Relaxed structures: P-3m1 Ag2BaS2(0001) on Fm-3m SrSe(100)

6 cells of Ag2BaS2(0001) on 5 of SrSe(100), with [11-20] along [011]; the film is strained by +1.6% and −2.3% in the plane and +0.4% along its normal. The learned potential PET-MAD placed the film on the substrate, for up to three pairs of terminations. DFT then relaxed up to 6 Å on each side of the interface, with the rest of the substrate held and the rest of the film rigid, and the same atoms of each slab alone.

The interface (48 Ag, 24 Ba, 48 S, 30 Se and 30 Sr atoms), relaxed in r2SCAN+rVV10:
180
Lattice="4.4203 0 0 0 22.1013 0 0 0 60.48" pbc="T T F"
Se 0.001 0.004 7.757
Sr 2.212 2.214 7.839
Se 0.001 4.425 7.757
Sr 2.212 6.634 7.839
Se 0.001 8.845 7.757
Sr 2.212 11.054 7.839
Se 0.001 13.265 7.757
Sr 2.212 15.475 7.839
Se 0.001 17.685 7.757
Sr 2.212 19.895 7.839
Sr 0.005 0.005 10.876
Se 2.211 2.214 10.902
Sr 0.005 4.425 10.876
Se 2.211 6.634 10.902
Sr 0.005 8.845 10.876
Se 2.211 11.054 10.902
Sr 0.005 13.266 10.876
Se 2.211 15.474 10.902
Sr 0.005 17.686 10.876
Se 2.211 19.895 10.902
Se 0 0 14.012
Sr 2.21 2.21 14.012
Se 0 4.42 14.012
Sr 2.21 6.63 14.012
Se 0 8.841 14.012
Sr 2.21 11.051 14.012
Se 0 13.261 14.012
Sr 2.21 15.471 14.012
Se 0 17.681 14.012
Sr 2.21 19.891 14.012
Sr 0 0 17.138
Se 2.21 2.21 17.138
Sr 0 4.42 17.138
Se 2.21 6.63 17.138
Sr 0 8.841 17.138
Se 2.21 11.051 17.138
Sr 0 13.261 17.138
Se 2.21 15.471 17.138
Sr 0 17.681 17.138
Se 2.21 19.891 17.138
Sr 2.22 6.658 20.233
Se 0.007 8.853 20.248
Sr 2.211 11.052 20.218
Se 0.006 13.251 20.249
Sr 2.22 15.442 20.23
Se 4.416 -0.001 20.31
Sr 2.212 2.24 20.261
Se 0.006 4.438 20.281
Se 4.42 17.665 20.278
Sr 2.201 19.865 20.275
Se 2.234 6.711 23.296
Se 2.21 11.051 23.277
Se 2.253 15.383 23.292
Se 2.241 2.249 23.36
Sr 4.358 4.542 23.434
Sr 0.083 8.902 23.392
Sr 4.413 13.208 23.394
Sr 4.383 17.568 23.404
Se 2.152 19.822 23.401
Sr 0.078 22.087 23.409
Ag 1.905 3.395 25.773
Ag 3.011 7.356 25.834
Ag 1.349 11.284 25.832
Ag 3.203 15.189 25.837
Ag 1.391 18.931 25.918
Ag 3.151 0.217 26.324
S 0.976 8.78 26.528
S 3.531 12.615 26.536
S 3.593 4.988 26.59
S 1.008 16.379 26.626
S 0.986 1.319 26.819
S 3.554 19.905 26.848
Ba 1.196 6.309 28.488
Ba 3.338 10.041 28.464
Ba 1.215 13.765 28.479
Ba 3.311 17.397 28.588
Ba 3.376 2.67 28.695
Ba 1.212 21.022 28.746
S 3.397 7.537 30.371
S 1.15 11.227 30.368
S 3.404 14.888 30.415
S 3.406 0.183 30.492
S 1.166 3.88 30.453
S 1.137 18.55 30.484
Ag 1.175 1.351 31.309
Ag 3.385 5.035 31.309
Ag 1.175 8.718 31.309
Ag 3.385 12.402 31.309
Ag 1.175 16.085 31.309
Ag 3.385 19.769 31.309
Ag 3.386 0.21 33.08
Ag 1.176 3.894 33.08
Ag 3.386 7.577 33.08
Ag 1.176 11.261 33.08
Ag 3.386 14.944 33.08
Ag 1.176 18.628 33.08
S 1.174 1.416 33.962
S 3.384 5.1 33.962
S 1.174 8.784 33.962
S 3.384 12.467 33.962
S 1.174 16.151 33.962
S 3.384 19.834 33.962
Ba 3.384 2.623 35.812
Ba 1.174 6.306 35.812
Ba 3.384 9.99 35.812
Ba 1.174 13.674 35.812
Ba 3.384 17.357 35.812
Ba 1.174 21.041 35.812
S 3.385 0.145 37.663
S 1.175 3.828 37.663
S 3.385 7.512 37.663
S 1.175 11.195 37.663
S 3.385 14.879 37.663
S 1.175 18.562 37.663
Ag 1.175 1.351 38.544
Ag 3.385 5.035 38.544
Ag 1.175 8.718 38.544
Ag 3.385 12.402 38.544
Ag 1.175 16.085 38.544
Ag 3.385 19.769 38.544
Ag 3.386 0.21 40.315
Ag 1.176 3.894 40.315
Ag 3.386 7.577 40.315
Ag 1.176 11.261 40.315
Ag 3.386 14.944 40.315
Ag 1.176 18.628 40.315
S 1.174 1.416 41.197
S 3.384 5.1 41.197
S 1.174 8.784 41.197
S 3.384 12.467 41.197
S 1.174 16.151 41.197
S 3.384 19.834 41.197
Ba 3.384 2.623 43.047
Ba 1.174 6.306 43.047
Ba 3.384 9.99 43.047
Ba 1.174 13.674 43.047
Ba 3.384 17.357 43.047
Ba 1.174 21.041 43.047
S 3.385 0.145 44.898
S 1.175 3.828 44.898
S 3.385 7.512 44.898
S 1.175 11.195 44.898
S 3.385 14.879 44.898
S 1.175 18.562 44.898
Ag 1.175 1.351 45.779
Ag 3.385 5.035 45.779
Ag 1.175 8.718 45.779
Ag 3.385 12.402 45.779
Ag 1.175 16.085 45.779
Ag 3.385 19.769 45.779
Ag 3.386 0.21 47.55
Ag 1.176 3.894 47.55
Ag 3.386 7.577 47.55
Ag 1.176 11.261 47.55
Ag 3.386 14.944 47.55
Ag 1.176 18.628 47.55
S 1.176 1.404 48.445
S 3.386 5.087 48.445
S 1.176 8.771 48.445
S 3.386 12.454 48.445
S 1.176 16.138 48.445
S 3.386 19.821 48.445
Ba 3.385 2.598 50.292
Ba 1.175 6.282 50.292
Ba 3.385 9.965 50.292
Ba 1.175 13.649 50.292
Ba 3.385 17.332 50.292
Ba 1.175 21.016 50.292
S 3.385 0.132 52.232
S 1.175 3.816 52.232
S 3.385 7.499 52.232
S 1.175 11.183 52.232
S 3.385 14.866 52.232
S 1.175 18.55 52.232
Ag 1.175 1.322 52.709
Ag 3.385 5.006 52.709
Ag 1.175 8.689 52.709
Ag 3.385 12.373 52.709
Ag 1.175 16.056 52.709
Ag 3.385 19.74 52.709

The strained slab of P-3m1 Ag2BaS2(0001) alone (48 Ag, 24 Ba and 48 S atoms), relaxed in r2SCAN+rVV10:
120
Lattice="4.4203 0 0 0 22.1013 0 0 0 40.32" pbc="T T F"
Ag 3.385 0.256 6.881
Ag 1.181 3.938 6.882
Ag 3.389 7.623 6.88
Ag 1.179 11.305 6.878
Ag 3.385 14.99 6.883
Ag 1.173 18.671 6.885
S 1.175 1.445 7.364
S 3.388 5.128 7.364
S 1.179 8.814 7.365
S 3.389 12.499 7.363
S 1.176 16.18 7.369
S 3.383 19.864 7.365
Ba 3.388 2.662 9.303
Ba 1.18 6.346 9.301
Ba 3.388 10.031 9.303
Ba 1.177 13.712 9.303
Ba 3.384 17.398 9.306
Ba 1.175 21.079 9.302
S 3.39 7.537 11.15
S 3.388 0.169 11.15
S 1.178 3.854 11.151
S 1.177 11.22 11.152
S 3.389 14.903 11.151
S 1.178 18.588 11.152
Ag 1.177 1.36 12.042
Ag 3.388 5.043 12.042
Ag 1.177 8.727 12.042
Ag 3.388 12.41 12.042
Ag 1.177 16.094 12.042
Ag 3.388 19.777 12.042
Ag 3.389 0.219 13.814
Ag 1.179 3.902 13.814
Ag 3.389 7.586 13.814
Ag 1.179 11.269 13.814
Ag 3.389 14.953 13.814
Ag 1.179 18.636 13.814
S 1.177 1.425 14.695
S 3.387 5.109 14.695
S 1.177 8.792 14.695
S 3.387 12.476 14.695
S 1.177 16.159 14.695
S 3.387 19.843 14.695
Ba 3.387 2.631 16.545
Ba 1.177 6.315 16.545
Ba 3.387 9.999 16.545
Ba 1.177 13.682 16.545
Ba 3.387 17.366 16.545
Ba 1.177 21.049 16.545
S 3.387 0.153 18.396
S 1.177 3.837 18.396
S 3.387 7.52 18.396
S 1.177 11.204 18.396
S 3.387 14.887 18.396
S 1.177 18.571 18.396
Ag 1.177 1.36 19.277
Ag 3.388 5.043 19.277
Ag 1.177 8.727 19.277
Ag 3.388 12.41 19.277
Ag 1.177 16.094 19.277
Ag 3.388 19.777 19.277
Ag 3.389 0.219 21.049
Ag 1.179 3.902 21.049
Ag 3.389 7.586 21.049
Ag 1.179 11.269 21.049
Ag 3.389 14.953 21.049
Ag 1.179 18.636 21.049
S 1.177 1.425 21.93
S 3.387 5.109 21.93
S 1.177 8.792 21.93
S 3.387 12.476 21.93
S 1.177 16.159 21.93
S 3.387 19.843 21.93
Ba 3.387 2.631 23.78
Ba 1.177 6.315 23.78
Ba 3.387 9.999 23.78
Ba 1.177 13.682 23.78
Ba 3.387 17.366 23.78
Ba 1.177 21.049 23.78
S 3.387 0.153 25.631
S 1.177 3.837 25.631
S 3.387 7.52 25.631
S 1.177 11.204 25.631
S 3.387 14.887 25.631
S 1.177 18.571 25.631
Ag 1.177 1.36 26.512
Ag 3.388 5.043 26.512
Ag 1.177 8.727 26.512
Ag 3.388 12.41 26.512
Ag 1.177 16.094 26.512
Ag 3.388 19.777 26.512
Ag 3.389 0.219 28.284
Ag 1.179 3.902 28.284
Ag 3.389 7.586 28.284
Ag 1.179 11.269 28.284
Ag 3.389 14.953 28.284
Ag 1.179 18.636 28.284
S 1.179 1.412 29.178
S 3.389 5.096 29.178
S 1.179 8.779 29.178
S 3.389 12.463 29.178
S 1.179 16.146 29.178
S 3.389 19.83 29.178
Ba 3.388 2.607 31.026
Ba 1.178 6.29 31.026
Ba 3.388 9.974 31.026
Ba 1.178 13.657 31.026
Ba 3.388 17.341 31.026
Ba 1.178 21.024 31.026
S 3.388 0.141 32.966
S 1.177 3.824 32.966
S 3.388 7.508 32.966
S 1.177 11.191 32.966
S 3.388 14.875 32.966
S 1.177 18.558 32.966
Ag 1.178 1.33 33.442
Ag 3.388 5.014 33.442
Ag 1.178 8.698 33.442
Ag 3.388 12.381 33.442
Ag 1.178 16.065 33.442
Ag 3.388 19.748 33.442
